Relaxed structures: Zn0.3125Cd0.6875Se/Cd0.375Mg0.625S0.875Se0.125 on InP(001)

Each layer is strained to the substrate's lattice, and an alloy is one quasirandom cell.

Bulk Cd0.375Mg0.625S0.875Se0.125, strained in its (001) plane (6 Cd, 10 Mg, 14 S and 2 Se atoms), relaxed in r2SCAN+rVV10:
32
Lattice="8.3226 0 0 0 8.3226 0 0 0 11.1337" pbc="T T T"
Cd 4.167 8.288 0.738
Cd 8.32 8.308 0.749
Mg 4.163 4.164 0.752
Cd 8.316 4.181 0.775
S 2.082 0.005 2.213
S 2.143 4.164 2.157
S 6.175 4.16 2.153
S 6.244 8.314 2.21
Mg 2.086 2.098 3.519
Mg 6.238 2.087 3.475
Mg 2.098 6.236 3.497
Mg 6.238 6.224 3.474
S 4.184 2.083 4.841
S 8.302 2.139 4.802
S 4.183 6.243 4.819
S 8.312 6.167 4.767
Mg 4.222 8.319 6.148
Mg 4.227 4.168 6.155
Mg 8.261 4.166 6.197
Cd 8.259 8.3 6.174
Se 2.091 4.24 7.567
S 6.234 4.235 7.577
Se 2.138 8.266 7.624
S 6.171 8.263 7.635
Cd 6.217 2.104 8.989
Mg 6.235 6.236 9.039
Cd 2.098 2.111 9.096
Mg 2.087 6.235 9.157
S 4.187 6.168 10.445
S 8.296 6.24 10.394
S 4.189 2.13 10.535
S 8.29 2.088 10.468

A superlattice of the two layers (24 Cd, 15 Mg, 22 S, 26 Se and 9 Zn atoms), relaxed in r2SCAN:
96
Lattice="8.3226 0 0 0 8.3226 0 0 0 34.9655" pbc="T T T"
Zn 4.189 0.027 0.632
Cd 4.198 4.143 0.643
Zn 8.291 0.027 0.654
Zn 8.289 4.138 0.65
Se 2.081 0.007 1.944
Se 1.974 4.165 2.04
Se 6.237 0.095 2.072
Se 6.349 4.064 2.171
Cd 2.073 2.054 3.602
Zn 6.267 2.054 3.597
Cd 2.06 6.279 3.596
Cd 6.254 6.269 3.645
Se 4.272 2.079 5.071
Se 8.223 2.065 5.098
Se 4.131 6.24 5.226
Se 0.023 6.237 5.254
Cd 0.018 0.045 6.788
Cd 4.134 0.052 6.78
Cd 0.021 4.097 6.797
Cd 4.138 4.105 6.787
Se 6.243 0.004 8.352
Se 6.24 4.157 8.38
Se 2.067 0.116 8.451
Se 2.08 4.031 8.481
Zn 2.056 2.055 9.975
Cd 6.275 2.066 9.977
Cd 2.054 6.249 9.959
Cd 6.277 6.257 9.963
Se 4.059 1.969 11.407
Se 0.108 2.08 11.512
Se 4.175 6.347 11.536
Se 8.316 6.239 11.638
Zn 0.013 0.035 12.938
Zn 4.174 0.038 12.927
Zn 0.008 4.124 12.939
Cd 4.177 4.115 12.936
Se 2.099 0.01 14.271
Se 6.248 0.125 14.322
Se 6.362 4.039 14.423
Se 1.979 4.159 14.373
Cd 2.089 2.052 15.94
Zn 6.269 2.055 15.888
Cd 2.081 6.278 15.92
Cd 6.257 6.273 15.859
Se 8.215 2.048 17.4
Se 4.297 2.124 17.388
Se 4.182 6.195 17.502
Se 8.315 6.262 17.512
Cd 4.18 0.031 19.016
Mg 4.18 4.128 19.01
Cd 8.314 4.122 19.046
Cd 8.316 0.029 19.099
S 2.159 4.129 20.432
S 2.107 0.025 20.53
S 6.226 0.015 20.549
S 6.168 4.143 20.451
Mg 6.223 2.104 21.822
Mg 2.106 6.216 21.782
Mg 6.223 6.217 21.774
Mg 2.104 2.104 21.851
S 8.307 2.146 23.126
S 4.177 6.238 23.135
S 8.313 6.17 23.06
S 4.182 2.09 23.198
Mg 4.226 4.185 24.5
Mg 8.253 4.181 24.507
Mg 4.229 8.306 24.486
Cd 8.269 8.297 24.504
Se 2.081 4.238 25.896
S 6.234 4.234 25.909
Se 2.146 8.262 25.974
S 6.174 8.261 25.978
Cd 6.204 2.108 27.349
Cd 2.102 2.117 27.449
Mg 6.21 6.224 27.377
Mg 2.096 6.219 27.5
S 8.288 6.22 28.72
S 8.287 2.107 28.826
S 4.182 6.164 28.814
S 4.183 2.154 28.923
Cd 8.311 8.294 30.201
Mg 4.162 4.19 30.299
Cd 8.306 4.196 30.289
Cd 4.16 8.291 30.255
S 2.126 4.187 31.711
S 6.179 4.181 31.716
S 2.047 8.301 31.697
S 6.262 8.307 31.697
Mg 2.054 2.069 32.998
Mg 6.256 2.068 32.987
Mg 6.256 6.26 33.034
Mg 2.05 6.259 33.07
S 4.164 1.965 34.26
S 4.176 6.364 34.32
S 8.307 2.087 34.358
S 8.29 6.237 34.418
